Relaxed structures from a DFT study of interstitial Mn inside the layer in free-standing monolayer 2H-WS2

They can include metastable forms and reference structures, such as a clean host or a free molecule. Learned potentials proposed many of the starting structures, and made any amorphous part.

A slab (MnS72W36, net moment 5 μB), relaxed in r2SCAN+rVV10:
109
Lattice="19.0199 0 0 -9.5099 16.4717 0 0 0 19" pbc="T T F"
S 0.003 1.831 7.08
S 3.17 1.83 7.075
S 6.34 1.829 7.066
S 9.511 1.83 7.075
S 12.676 1.831 7.079
S 15.85 1.814 7.116
S -1.585 4.561 7.088
S 1.587 4.573 7.074
S 4.755 4.574 7.067
S 7.925 4.574 7.067
S 11.094 4.573 7.074
S 14.265 4.561 7.088
S -3.17 7.315 7.072
S 0 7.317 7.071
S 3.17 7.319 7.067
S 6.34 7.318 7.067
S 9.51 7.319 7.067
S 12.68 7.317 7.071
S -4.756 10.064 7.068
S -1.584 10.064 7.068
S 1.586 10.066 7.071
S 4.758 10.064 7.076
S 7.922 10.064 7.076
S 11.094 10.066 7.071
S -6.345 12.814 7.073
S -3.17 12.811 7.069
S 0.005 12.814 7.073
S 3.178 12.813 7.085
S 6.34 12.81 7.084
S 9.502 12.813 7.085
S -7.936 15.563 7.087
S -4.757 15.556 7.071
S -1.583 15.556 7.071
S 1.597 15.563 7.087
S 4.771 15.559 7.117
S 7.91 15.559 7.118
W 3.174 0 8.637
W 6.34 0.002 8.631
W 9.506 0 8.637
W 1.588 2.745 8.642
W 4.76 2.746 8.632
W 7.92 2.746 8.631
W 11.092 2.745 8.641
W -3.17 5.492 8.644
W 0.004 5.492 8.637
W 3.175 5.493 8.632
W 6.34 5.489 8.629
W 9.505 5.493 8.631
W 12.676 5.492 8.637
W -4.754 8.234 8.632
W -1.586 8.234 8.632
W 1.587 8.232 8.631
W 4.755 8.227 8.632
W 7.925 8.227 8.632
W 11.093 8.232 8.631
W -6.338 10.982 8.632
W -3.17 10.98 8.63
W -0.001 10.982 8.632
W 3.17 10.974 8.638
W 6.34 10.979 8.643
W 9.511 10.974 8.638
W -4.755 13.724 8.632
W -1.585 13.724 8.632
W 1.586 13.723 8.644
W 11.094 13.724 8.644
W 0.004 0.024 8.654
W 12.677 0.025 8.653
W 15.85 -0.001 8.697
W -1.56 2.735 8.656
W 14.24 2.734 8.656
W 4.765 13.703 8.659
W 7.915 13.703 8.659
S 0.025 1.842 10.229
S 3.181 1.832 10.198
S 6.34 1.83 10.196
S 9.5 1.832 10.198
S 12.655 1.842 10.229
S 15.851 1.879 10.246
S -1.578 4.585 10.204
S 1.594 4.581 10.199
S 4.758 4.575 10.194
S 7.922 4.575 10.193
S 11.086 4.581 10.198
S 14.258 4.584 10.203
S -3.17 7.326 10.198
S 0.001 7.323 10.195
S 3.171 7.319 10.196
S 6.34 7.315 10.194
S 9.51 7.319 10.195
S 12.679 7.323 10.195
S -4.754 10.065 10.193
S -1.586 10.065 10.194
S 1.581 10.061 10.195
S 4.754 10.053 10.199
S 7.927 10.053 10.199
S 11.099 10.061 10.195
S -6.335 12.808 10.197
S -3.17 12.809 10.193
S -0.004 12.808 10.198
S 3.159 12.794 10.208
S 6.34 12.786 10.228
S 9.521 12.794 10.208
S 4.722 15.521 10.247
S 7.959 15.522 10.246
S -7.914 15.557 10.204
S -4.751 15.554 10.195
S -1.589 15.555 10.195
S 1.575 15.557 10.204
Mn 6.34 16.457 11.934

A slab (MnS72W36, net moment 5 μB), relaxed in HSE06:
109
Lattice="18.9535 0 0 -9.4768 16.4142 0 0 0 19" pbc="T T F"
S -0.002 1.822 6.697
S 3.159 1.823 6.689
S 6.318 1.822 6.686
S 9.478 1.823 6.689
S 12.638 1.822 6.697
S 15.795 1.814 6.703
S -1.579 4.551 6.695
S 1.58 4.558 6.688
S 4.739 4.558 6.686
S 7.898 4.558 6.686
S 11.057 4.558 6.689
S 14.215 4.551 6.695
S -3.158 7.29 6.689
S 0 7.292 6.688
S 3.159 7.294 6.686
S 6.318 7.294 6.686
S 9.478 7.294 6.686
S 12.636 7.293 6.688
S -4.739 10.03 6.688
S -1.578 10.03 6.688
S 1.581 10.031 6.688
S 4.74 10.03 6.688
S 7.897 10.03 6.689
S 11.055 10.031 6.688
S -6.321 12.768 6.689
S -3.159 12.766 6.688
S 0.004 12.768 6.689
S 3.166 12.769 6.695
S 6.318 12.768 6.697
S 9.471 12.769 6.695
S -7.903 15.505 6.695
S -4.74 15.502 6.688
S -1.577 15.502 6.688
S 1.586 15.505 6.695
S 4.746 15.506 6.703
S 7.89 15.506 6.703
W 3.16 0.001 8.248
W 6.318 -0.001 8.245
W 9.477 0.001 8.248
W 1.584 2.737 8.248
W 4.74 2.735 8.245
W 7.897 2.735 8.245
W 11.053 2.737 8.248
W 0.002 5.47 8.248
W 3.16 5.471 8.245
W 6.318 5.47 8.244
W 9.476 5.471 8.245
W 12.634 5.47 8.248
W -4.738 8.205 8.246
W -1.579 8.205 8.246
W 1.58 8.206 8.245
W 4.739 8.205 8.245
W 7.898 8.205 8.245
W 11.056 8.206 8.246
W -6.318 10.942 8.246
W -3.158 10.942 8.245
W 0.001 10.942 8.246
W 3.161 10.94 8.248
W 6.318 10.938 8.248
W 9.476 10.94 8.248
W -4.738 13.678 8.246
W -1.578 13.678 8.246
W -0.002 0.002 8.256
W 12.638 0.002 8.256
W 15.795 -0.001 8.272
W -1.577 2.731 8.256
W 14.214 2.731 8.256
W -3.158 5.468 8.25
W -7.899 13.679 8.251
W 1.582 13.679 8.25
W 4.743 13.678 8.256
W 7.894 13.678 8.256
S 0.009 1.828 9.816
S 3.163 1.825 9.806
S 6.318 1.823 9.803
S 9.474 1.825 9.806
S 12.627 1.828 9.816
S 15.795 1.827 9.83
S -1.577 4.562 9.81
S 1.584 4.56 9.806
S 4.74 4.559 9.803
S 7.897 4.559 9.803
S 11.053 4.56 9.806
S 14.214 4.562 9.81
S -3.158 7.295 9.805
S 0.001 7.295 9.804
S 3.16 7.294 9.803
S 6.318 7.293 9.802
S 9.477 7.294 9.804
S 12.636 7.295 9.805
S -4.738 10.03 9.803
S -1.579 10.03 9.803
S 1.579 10.029 9.804
S 4.739 10.026 9.806
S 7.897 10.026 9.806
S 11.057 10.029 9.805
S -6.317 12.765 9.805
S -3.158 12.765 9.803
S 0 12.765 9.805
S 3.157 12.762 9.81
S 6.318 12.755 9.816
S 9.479 12.762 9.81
S -7.893 15.501 9.81
S -4.737 15.501 9.805
S -1.58 15.501 9.804
S 1.576 15.501 9.81
S 4.735 15.499 9.83
S 7.901 15.499 9.83
Mn 15.795 0 12.314

A slab (MnS72W36, charge +1, net moment 2 μB), relaxed in HSE06:
109
Lattice="18.9535 0 0 -9.4768 16.4142 0 0 0 19" pbc="T T F"
Mn 9.454 16.405 7.242
S 7.731 15.413 8.5
S 6.342 1.837 8.631
S 9.479 1.83 8.631
S 12.616 1.827 8.619
S 15.771 1.832 8.592
S 0.048 1.859 8.601
S 3.201 1.854 8.624
S -1.586 4.567 8.61
S 1.597 4.605 8.602
S 4.756 4.584 8.631
S 7.903 4.57 8.635
S 11.053 4.567 8.627
S 14.207 4.569 8.618
S -3.164 7.303 8.62
S -0.005 7.303 8.627
S 3.159 7.307 8.632
S 6.318 7.304 8.631
S 9.476 7.299 8.627
S 12.632 7.3 8.623
S -4.74 10.033 8.62
S -1.586 10.034 8.626
S 1.567 10.032 8.629
S 4.72 10.023 8.626
S 7.885 10.023 8.618
S 11.055 10.03 8.618
S 6.277 12.731 8.614
S -6.321 12.767 8.61
S -3.161 12.769 8.627
S -0.011 12.766 8.63
S 3.132 12.758 8.624
S 9.466 12.752 8.592
S -7.849 15.536 8.601
S -4.696 15.504 8.602
S -1.575 15.507 8.632
S 1.557 15.501 8.627
S 4.68 15.495 8.614
W 15.758 -0.001 10.149
W 7.873 13.657 10.15
W 9.306 16.322 10.122
W 3.259 0.029 10.177
W 6.327 0.008 10.189
W 9.474 0.006 10.192
W 12.609 0.003 10.181
W 7.91 2.745 10.194
W 11.055 2.744 10.187
W 14.206 2.735 10.167
W 17.355 2.73 10.152
W 1.649 2.818 10.176
W 4.763 2.757 10.187
W -3.161 5.476 10.174
W 0 5.468 10.174
W 3.165 5.485 10.189
W 6.327 5.488 10.193
W 9.481 5.481 10.19
W 12.633 5.477 10.182
W -1.588 8.21 10.183
W 1.573 8.212 10.189
W 4.736 8.212 10.192
W 7.898 8.212 10.186
W 11.054 8.212 10.182
W 14.211 8.211 10.182
W -6.32 10.949 10.174
W -3.167 10.944 10.184
W -0.011 10.943 10.189
W 3.145 10.94 10.189
W 6.301 10.928 10.18
W 9.466 10.945 10.166
W -4.747 13.691 10.175
W -1.584 13.681 10.189
W 1.565 13.678 10.189
W 4.712 13.67 10.174
W 11.035 13.675 10.153
S 0.025 1.786 11.648
S -7.923 15.553 11.649
S 3.185 1.845 11.733
S 12.636 1.829 11.74
S 15.789 1.818 11.717
S -1.583 4.541 11.723
S 11.061 4.568 11.747
S 14.217 4.557 11.732
S -3.165 7.294 11.74
S -0.01 7.291 11.738
S 3.156 7.305 11.75
S 9.48 7.306 11.747
S 12.634 7.301 11.742
S -4.749 10.037 11.74
S -1.591 10.031 11.745
S 4.728 10.032 11.749
S 7.896 10.038 11.739
S 11.049 10.044 11.732
S -6.342 12.783 11.724
S -3.174 12.77 11.739
S 3.146 12.766 11.746
S 6.302 12.758 11.725
S 9.462 12.774 11.717
S 4.717 15.503 11.725
S 7.824 15.466 11.737
S 6.334 1.835 11.752
S 9.485 1.831 11.753
S 1.58 4.592 11.758
S 4.75 4.579 11.751
S 7.906 4.571 11.752
S 6.322 7.309 11.752
S 1.568 10.032 11.75
S -0.011 12.766 11.75
S -4.716 15.497 11.758
S -1.579 15.505 11.75
S 1.569 15.503 11.75

A slab (MnS72W36, net moment 3 μB), relaxed in HSE06:
109
Lattice="18.9535 0 0 -9.4768 16.4142 0 0 0 19" pbc="T T F"
S 4.736 4.558 7.349
S 7.898 4.558 7.342
S 11.059 4.558 7.349
S 6.317 7.296 7.342
S 9.479 7.296 7.342
S 7.898 10.034 7.349
S 3.157 1.82 7.375
S 6.317 1.82 7.351
S 9.478 1.82 7.351
S 12.638 1.82 7.375
S -1.579 4.518 7.418
S 1.575 4.56 7.375
S 14.22 4.56 7.375
S -3.155 7.282 7.367
S -0.003 7.282 7.367
S 3.156 7.296 7.351
S 12.64 7.296 7.351
S -4.737 10.031 7.355
S -1.579 10.027 7.358
S 1.579 10.031 7.355
S 4.736 10.034 7.351
S 11.059 10.034 7.351
S -6.327 12.776 7.367
S -3.162 12.769 7.358
S 0.004 12.769 7.358
S 3.169 12.776 7.367
S 6.316 12.77 7.375
S 9.479 12.77 7.375
S -7.932 15.523 7.418
S -4.751 15.506 7.367
S -1.579 15.501 7.355
S 1.592 15.506 7.367
S 4.774 15.523 7.418
S -0.004 1.821 7.453
S 15.8 1.821 7.453
S 7.898 15.508 7.453
W 3.164 0.004 8.942
W 6.32 -0.001 8.914
W 9.476 -0.001 8.914
W 12.631 0.004 8.942
W 4.748 2.739 8.916
W 7.898 2.736 8.904
W 11.047 2.739 8.916
W 1.616 2.756 8.946
W 14.179 2.756 8.946
W 0.006 5.474 8.942
W 3.167 5.478 8.916
W 6.32 5.473 8.901
W 9.475 5.473 8.901
W 12.628 5.478 8.916
W 15.789 5.474 8.942
W -4.738 8.209 8.914
W -1.579 8.207 8.921
W 1.58 8.209 8.914
W 4.739 8.207 8.904
W 7.898 8.205 8.901
W 11.056 8.207 8.904
W -6.316 10.942 8.914
W -3.158 10.943 8.914
W 0 10.943 8.914
W 3.158 10.942 8.914
W 6.316 10.933 8.916
W 9.479 10.933 8.916
W 7.898 13.637 8.946
W -4.738 13.679 8.921
W -1.579 13.678 8.914
W 1.58 13.679 8.921
W 4.74 13.672 8.942
W 11.056 13.672 8.942
W 15.808 0.007 9.009
W 18.941 0.007 9.009
W 17.374 2.721 9.009
S 3.199 1.832 10.495
S 6.329 1.826 10.469
S 9.467 1.826 10.469
S 12.597 1.832 10.495
S -1.579 4.584 10.517
S 1.606 4.589 10.495
S 4.752 4.567 10.469
S 7.898 4.562 10.459
S 11.043 4.567 10.469
S 14.189 4.589 10.495
S -3.162 7.308 10.484
S 0.004 7.308 10.484
S 3.166 7.303 10.469
S 6.321 7.294 10.459
S 9.475 7.294 10.459
S 12.629 7.303 10.469
S -4.737 10.031 10.472
S -1.579 10.034 10.473
S 1.579 10.031 10.472
S 4.735 10.021 10.469
S 7.898 10.015 10.469
S 11.06 10.021 10.469
S 6.306 12.728 10.495
S 9.49 12.728 10.495
S -6.308 12.757 10.484
S -3.156 12.765 10.473
S -0.003 12.765 10.473
S 3.15 12.757 10.484
S -7.875 15.49 10.517
S -4.725 15.499 10.484
S -1.579 15.501 10.472
S 1.566 15.499 10.484
S 4.717 15.49 10.517
S 0.119 1.892 10.633
S 15.676 1.892 10.633
S 7.898 15.365 10.633
Mn 17.374 0.912 11.658

A slab (MnS72W36, net moment 1 μB), relaxed in HSE06:
109
Lattice="18.9535 0 0 -9.4768 16.4142 0 0 0 19" pbc="T T F"
Mn 9.437 16.398 7.309
S 7.737 15.417 8.326
S 15.765 1.841 8.52
S 0.03 1.932 8.473
S 3.195 1.85 8.537
S 1.594 4.622 8.528
S 9.473 12.74 8.518
S -7.794 15.483 8.475
S -4.682 15.492 8.529
S 6.344 1.835 8.557
S 9.483 1.83 8.569
S 12.621 1.829 8.564
S -1.595 4.568 8.561
S 4.757 4.584 8.557
S 7.907 4.57 8.571
S 11.057 4.568 8.571
S 14.21 4.574 8.566
S -3.162 7.305 8.568
S -0.005 7.31 8.566
S 3.163 7.315 8.566
S 6.322 7.305 8.569
S 9.481 7.299 8.571
S 12.636 7.301 8.574
S -4.736 10.031 8.569
S -1.582 10.035 8.572
S 1.574 10.037 8.568
S 4.728 10.03 8.565
S 7.89 10.023 8.563
S 11.062 10.026 8.566
S 6.305 12.742 8.563
S -6.322 12.757 8.56
S -3.153 12.763 8.566
S -0.002 12.767 8.568
S 3.149 12.766 8.565
S -1.565 15.503 8.567
S 1.569 15.501 8.565
S 4.705 15.511 8.563
W 9.313 16.331 10.025
W 3.25 0.014 10.083
W 6.33 0.006 10.116
W 9.48 0.005 10.129
W 12.616 0.005 10.124
W 15.779 0.032 10.1
W 7.908 2.743 10.126
W 11.055 2.745 10.129
W 14.209 2.739 10.112
W 17.331 2.724 10.104
W 1.632 2.814 10.082
W 4.759 2.752 10.107
W -3.16 5.482 10.125
W 0.004 5.476 10.11
W 3.166 5.487 10.116
W 6.325 5.485 10.126
W 9.482 5.479 10.132
W 12.635 5.477 10.13
W -4.738 8.213 10.132
W -1.583 8.212 10.129
W 1.577 8.216 10.126
W 4.74 8.215 10.128
W 7.9 8.209 10.129
W 11.056 8.211 10.13
W -6.314 10.945 10.124
W -3.161 10.945 10.129
W -0.003 10.947 10.13
W 3.154 10.945 10.127
W 6.308 10.931 10.124
W 9.472 10.943 10.111
W -4.737 13.688 10.11
W -1.577 13.68 10.127
W 1.574 13.68 10.128
W 4.731 13.679 10.113
W 7.913 13.656 10.099
W 11.02 13.654 10.103
S 0.027 1.784 11.566
S 3.167 1.835 11.639
S -7.926 15.555 11.564
S 6.325 1.833 11.677
S 9.481 1.83 11.688
S 12.636 1.829 11.682
S 15.781 1.824 11.672
S -1.577 4.543 11.665
S 1.584 4.579 11.675
S 4.745 4.568 11.677
S 7.901 4.567 11.686
S 11.059 4.566 11.691
S 14.218 4.559 11.68
S -3.159 7.298 11.69
S -0.002 7.293 11.679
S 3.16 7.302 11.682
S 6.32 7.303 11.688
S 9.479 7.302 11.691
S 12.636 7.3 11.69
S -4.741 10.038 11.69
S -1.582 10.035 11.688
S 1.577 10.035 11.688
S 4.733 10.034 11.689
S 7.898 10.036 11.681
S 11.052 10.041 11.68
S -6.336 12.785 11.666
S -3.166 12.774 11.68
S -0.002 12.77 11.689
S 3.161 12.772 11.682
S 6.321 12.767 11.663
S 9.465 12.763 11.672
S -4.724 15.504 11.677
S -1.578 15.507 11.683
S 1.575 15.503 11.689
S 4.735 15.511 11.663
S 7.85 15.479 11.664

A slab (MnS72W36, charge -1), relaxed in HSE06:
109
Lattice="18.9535 0 0 -9.4768 16.4142 0 0 0 19" pbc="T T F"
S -7.653 15.362 7.55
S 6.34 1.828 7.825
S 3.123 1.874 7.846
S 7.929 4.55 7.835
S 4.749 4.552 7.818
S -0.011 7.293 7.848
S 3.156 7.297 7.797
S 6.337 7.284 7.802
S 9.501 7.272 7.835
S -4.73 10.008 7.827
S -1.582 10.025 7.821
S 1.571 10.036 7.804
S 4.735 10.033 7.797
S 7.909 10.026 7.817
S 11.064 10.01 7.825
S -6.282 12.713 7.788
S -3.139 12.755 7.802
S 0.004 12.772 7.821
S 3.155 12.778 7.848
S 9.416 12.772 7.846
S -4.674 15.499 7.788
S -1.555 15.507 7.827
S 9.52 1.828 7.873
S 11.1 4.534 7.899
S -1.585 4.559 7.947
S 1.552 4.552 7.896
S -3.163 7.277 7.881
S 12.654 7.256 7.873
S 6.311 12.794 7.896
S 1.593 15.515 7.881
S 4.736 15.507 7.947
S 12.708 1.827 7.977
S 14.249 4.496 7.977
S -0.036 1.808 8.131
S 7.893 15.541 8.131
S 15.876 1.777 8.17
Mn -9.107 16.201 8.986
W 4.746 8.203 9.349
W -7.865 13.666 9.3
W -4.721 13.668 9.346
W -6.291 16.392 9.3
W 4.754 2.73 9.381
W 7.909 2.734 9.4
W 3.181 5.497 9.377
W 6.332 5.468 9.372
W 9.489 5.464 9.412
W -4.739 8.219 9.418
W -1.577 8.232 9.408
W 1.586 8.225 9.37
W 7.907 8.197 9.371
W 11.064 8.198 9.4
W -6.307 10.927 9.376
W -3.156 10.946 9.377
W -0.005 10.946 9.373
W 3.147 10.928 9.37
W 6.306 10.911 9.377
W 9.489 10.932 9.381
W -1.58 13.675 9.377
W 1.56 13.664 9.407
W -3.14 16.412 9.376
W -0.01 16.409 9.418
W 11.069 2.727 9.474
W 1.614 2.789 9.514
W -3.154 5.512 9.499
W -0.002 5.532 9.468
W 12.65 5.465 9.474
W 4.685 13.65 9.468
W 7.869 13.622 9.513
W 3.126 16.39 9.499
W 14.239 2.722 9.596
W -1.532 2.942 9.701
W 6.163 16.27 9.701
W 18.144 0.467 10.565
S -7.996 15.559 10.756
S 3.208 1.777 10.944
S 6.323 1.816 10.943
S 4.758 4.563 10.93
S 3.181 7.322 10.92
S 6.32 7.294 10.918
S 1.576 10.033 10.929
S 4.727 9.998 10.92
S 7.904 10.013 10.93
S 11.065 10.031 10.943
S -1.578 10.06 10.946
S 9.541 12.747 10.944
S -6.314 12.778 10.899
S -3.166 12.771 10.928
S -0.025 12.751 10.946
S -4.747 15.493 10.899
S 9.452 1.813 10.987
S 7.892 4.561 10.951
S 11.041 4.568 11.01
S 1.658 4.677 10.991
S 9.472 7.299 10.951
S 12.632 7.322 10.987
S -3.162 7.375 10.998
S 0.028 7.378 10.974
S -4.734 10.057 10.952
S 6.256 12.64 10.991
S 3.101 12.701 10.974
S -1.6 15.486 10.952
S 1.509 15.465 10.998
S 12.598 1.804 11.081
S 14.214 4.602 11.081
S -1.577 4.8 11.142
S 4.531 15.38 11.142
S 15.833 1.802 11.193
S 0.114 2.367 11.45
S 7.484 15.132 11.45

A slab (MnS72W36, charge -2, net moment 1 μB), relaxed in HSE06:
109
Lattice="18.9535 0 0 -9.4768 16.4142 0 0 0 19" pbc="T T F"
S -7.582 15.321 7.55
S 6.356 1.826 7.911
S 3.146 1.887 7.9
S 7.942 4.546 7.924
S 1.561 4.612 7.939
S 4.758 4.568 7.888
S -0.022 7.321 7.931
S 3.15 7.318 7.871
S 6.339 7.283 7.88
S 9.511 7.264 7.924
S -4.733 10.011 7.932
S -1.597 10.038 7.922
S 1.551 10.047 7.893
S 4.714 10.027 7.871
S 7.9 10.01 7.888
S 11.073 9.997 7.911
S -6.285 12.707 7.877
S 9.416 12.747 7.9
S -3.151 12.762 7.908
S -0.014 12.778 7.922
S 3.126 12.773 7.931
S 6.263 12.756 7.938
S -4.67 15.504 7.877
S -1.559 15.508 7.932
S 9.531 1.823 7.973
S 11.113 4.527 7.998
S -1.585 4.594 8.014
S 12.663 7.249 7.973
S -3.167 7.287 7.98
S 1.583 15.514 7.98
S 4.705 15.489 8.014
S 12.719 1.819 8.073
S -0.02 1.902 8.116
S 14.261 4.489 8.073
S 7.817 15.48 8.115
S 15.899 1.763 8.242
Mn -9.141 16.218 8.82
W 3.176 0.007 9.358
W 4.76 2.743 9.447
W 3.181 5.52 9.443
W 4.742 8.205 9.425
W 6.287 10.899 9.443
W 9.482 10.921 9.447
W -4.739 13.679 9.442
W 11.059 13.66 9.357
W 6.33 0.002 9.472
W 7.917 2.734 9.492
W 1.642 2.849 9.541
W 6.337 5.471 9.45
W 9.497 5.46 9.504
W 0.003 5.553 9.538
W -4.739 8.22 9.521
W -1.582 8.243 9.505
W 1.581 8.237 9.454
W 7.907 8.191 9.45
W 11.067 8.192 9.492
W 3.134 10.927 9.454
W 12.64 10.931 9.471
W -3.167 10.954 9.483
W -0.017 10.952 9.473
W 4.669 13.635 9.538
W 7.83 13.568 9.54
W -1.593 13.68 9.483
W 1.547 13.663 9.505
W -0.012 16.409 9.521
W 11.081 2.721 9.573
W -3.142 5.515 9.591
W 12.661 5.457 9.573
W 3.129 16.378 9.592
W 14.27 2.704 9.679
W -1.505 2.963 9.746
W 6.158 16.236 9.746
W 18.19 0.441 10.562
S -8.053 15.592 10.856
S 3.199 1.802 10.992
S 6.315 1.829 11.027
S 4.755 4.572 10.999
S 7.892 4.564 11.038
S 3.181 7.329 10.998
S 6.318 7.295 10.996
S 9.47 7.298 11.038
S 1.57 10.036 11.021
S 4.72 9.995 10.998
S 7.895 10.011 10.999
S 11.05 10.031 11.027
S -1.587 10.067 11.049
S 9.516 12.743 10.992
S -6.354 12.8 10.979
S -3.188 12.783 11.031
S -0.035 12.755 11.049
S -4.785 15.517 10.979
S 9.458 1.816 11.086
S 11.05 4.563 11.106
S 1.663 4.695 11.058
S 12.633 7.316 11.086
S -3.158 7.373 11.097
S 0.029 7.384 11.06
S -4.747 10.063 11.054
S 6.242 12.626 11.057
S 3.096 12.697 11.06
S -1.612 15.494 11.054
S 1.512 15.463 11.097
S 12.625 1.795 11.171
S 15.896 1.765 11.242
S 14.235 4.584 11.171
S -1.553 4.791 11.221
S 4.551 15.363 11.221
S 0.159 2.347 11.45
S 7.523 15.103 11.449

A slab (MnS72W36, charge +2, net moment 1 μB), relaxed in rev-vdW-DF2:
109
Lattice="19.0394 0 0 -9.5197 16.4886 0 0 0 19" pbc="T T F"
S -1.59 4.777 7.822
S -7.731 15.457 7.815
S 4.589 15.479 7.822
S 3.192 1.83 7.926
S 6.357 1.838 7.92
S 9.507 1.84 7.919
S 12.665 1.839 7.923
S 1.597 4.59 7.926
S 4.769 4.585 7.925
S 7.931 4.587 7.92
S 11.092 4.59 7.924
S 14.26 4.603 7.923
S 3.184 7.333 7.92
S 6.35 7.328 7.92
S 9.514 7.329 7.92
S 12.681 7.338 7.919
S -3.193 7.381 7.919
S 0.02 7.378 7.92
S -4.75 10.076 7.915
S -1.582 10.086 7.918
S 1.585 10.079 7.916
S 4.762 10.067 7.92
S 7.935 10.069 7.925
S 11.108 10.066 7.92
S -6.297 12.772 7.918
S -3.154 12.815 7.918
S -0.005 12.818 7.918
S 3.142 12.784 7.92
S 6.344 12.813 7.926
S 9.532 12.811 7.926
S -4.688 15.558 7.918
S -1.58 15.566 7.915
S 1.532 15.565 7.919
S -0.021 1.794 7.981
S 15.87 1.831 7.991
S 7.957 15.613 7.981
W 6.381 0.002 9.5
W 9.495 0.005 9.5
Mn 17.488 0.898 9.5
W 4.774 2.749 9.5
W 1.619 2.763 9.5
W 7.932 2.758 9.5
W 11.087 2.754 9.5
W 14.231 2.778 9.5
W -1.604 3.171 9.5
W 3.181 5.505 9.5
W 6.351 5.501 9.5
W 9.51 5.503 9.5
W 12.679 5.512 9.5
W -3.193 5.562 9.5
W 0.012 5.556 9.5
W 4.768 8.241 9.5
W 7.932 8.24 9.5
W 11.098 8.242 9.5
W -1.585 8.268 9.5
W 1.604 8.264 9.5
W 14.264 8.265 9.5
W -6.33 10.964 9.5
W -3.165 10.991 9.5
W 0.002 10.993 9.5
W 3.166 10.97 9.5
W 6.344 10.984 9.5
W 9.527 10.982 9.5
W -7.867 13.687 9.5
W -4.726 13.722 9.5
W -1.58 13.737 9.5
W 1.568 13.729 9.5
W 4.715 13.703 9.5
W 7.937 13.707 9.5
W -9.111 16.254 9.5
W 5.974 16.294 9.5
W -6.265 16.46 9.5
W 3.108 16.475 9.5
S -0.021 1.794 11.019
S 15.87 1.831 11.009
S 7.957 15.613 11.019
S 3.192 1.83 11.074
S 6.357 1.838 11.08
S 9.507 1.84 11.081
S 12.665 1.839 11.077
S 1.597 4.59 11.074
S 4.769 4.585 11.075
S 7.931 4.587 11.081
S 11.092 4.59 11.076
S 14.26 4.603 11.077
S 3.184 7.333 11.08
S 6.35 7.328 11.081
S 9.514 7.329 11.081
S 12.681 7.338 11.081
S -3.193 7.381 11.081
S 0.02 7.378 11.08
S -4.75 10.076 11.085
S -1.582 10.086 11.082
S 1.585 10.079 11.084
S 4.762 10.067 11.08
S 7.935 10.069 11.075
S 11.108 10.066 11.08
S -6.297 12.772 11.083
S -3.154 12.815 11.083
S -0.005 12.818 11.082
S 3.142 12.784 11.08
S 6.344 12.813 11.074
S 9.532 12.811 11.074
S -4.688 15.558 11.083
S -1.58 15.566 11.085
S 1.532 15.565 11.081
S -1.59 4.777 11.178
S -7.731 15.457 11.185
S 4.589 15.479 11.178

A slab (MnS72W36, charge +1, net moment 2 μB), relaxed in rev-vdW-DF2:
109
Lattice="19.0394 0 0 -9.5197 16.4886 0 0 0 19" pbc="T T F"
S -1.586 4.788 7.826
S -7.753 15.469 7.826
S 4.58 15.469 7.826
S 3.196 1.833 7.926
S 6.358 1.836 7.92
S 9.509 1.836 7.92
S 12.67 1.833 7.926
S 1.599 4.599 7.926
S 4.768 4.585 7.925
S 7.933 4.585 7.921
S 11.098 4.585 7.926
S 14.268 4.599 7.926
S 3.182 7.336 7.92
S 6.35 7.326 7.921
S 9.516 7.326 7.921
S 12.684 7.336 7.92
S -3.192 7.386 7.918
S 0.019 7.387 7.918
S -4.754 10.08 7.916
S -1.587 10.09 7.918
S 1.58 10.08 7.916
S 4.758 10.065 7.92
S 7.933 10.067 7.926
S 11.108 10.065 7.92
S -6.306 12.779 7.918
S -3.161 12.818 7.918
S -0.012 12.818 7.918
S 3.132 12.779 7.918
S 6.336 12.804 7.926
S 9.53 12.805 7.926
S -4.7 15.56 7.918
S -1.587 15.565 7.916
S 1.527 15.56 7.918
S -0.005 1.829 7.98
S 15.872 1.829 7.98
S 7.933 15.579 7.98
W 6.374 0.001 9.5
W 9.492 0.001 9.5
Mn 17.453 0.916 9.5
W 4.776 2.749 9.5
W 11.09 2.748 9.5
W 1.628 2.772 9.5
W 7.933 2.755 9.5
W 14.239 2.772 9.5
W -1.586 3.172 9.5
W 3.182 5.51 9.5
W 6.352 5.499 9.5
W 9.514 5.499 9.5
W 12.685 5.51 9.5
W -3.188 5.571 9.5
W 0.015 5.571 9.5
W 4.766 8.241 9.5
W 7.933 8.238 9.5
W 11.1 8.241 9.5
W -4.775 8.268 9.5
W -1.587 8.274 9.5
W 1.601 8.268 9.5
W -6.333 10.968 9.5
W -3.17 10.994 9.5
W -0.003 10.994 9.5
W 3.16 10.968 9.5
W 6.339 10.978 9.5
W 9.528 10.978 9.5
W -7.876 13.69 9.5
W -4.734 13.726 9.5
W -1.587 13.737 9.5
W 1.561 13.725 9.5
W 4.703 13.69 9.5
W 7.933 13.693 9.5
W -9.153 16.277 9.5
W 5.98 16.277 9.5
W -6.274 16.464 9.5
W 3.101 16.464 9.5
S -0.005 1.829 11.021
S 15.872 1.829 11.021
S 7.933 15.578 11.021
S 3.196 1.833 11.074
S 6.358 1.836 11.079
S 9.509 1.836 11.079
S 12.67 1.833 11.074
S 1.599 4.599 11.074
S 4.768 4.585 11.074
S 7.933 4.584 11.079
S 11.098 4.585 11.074
S 14.267 4.599 11.074
S 3.182 7.336 11.079
S 6.35 7.326 11.079
S 9.516 7.326 11.079
S 12.684 7.336 11.079
S -3.192 7.387 11.081
S 0.019 7.387 11.081
S -4.754 10.08 11.084
S -1.587 10.09 11.082
S 1.58 10.08 11.084
S 4.758 10.065 11.079
S 7.933 10.067 11.074
S 11.108 10.065 11.079
S -6.306 12.779 11.081
S -3.161 12.818 11.082
S -0.012 12.818 11.082
S 3.132 12.779 11.081
S 6.336 12.804 11.074
S 9.53 12.804 11.074
S -4.7 15.56 11.081
S -1.587 15.565 11.084
S 1.526 15.56 11.081
S -1.586 4.789 11.174
S -7.753 15.469 11.174
S 4.58 15.469 11.174
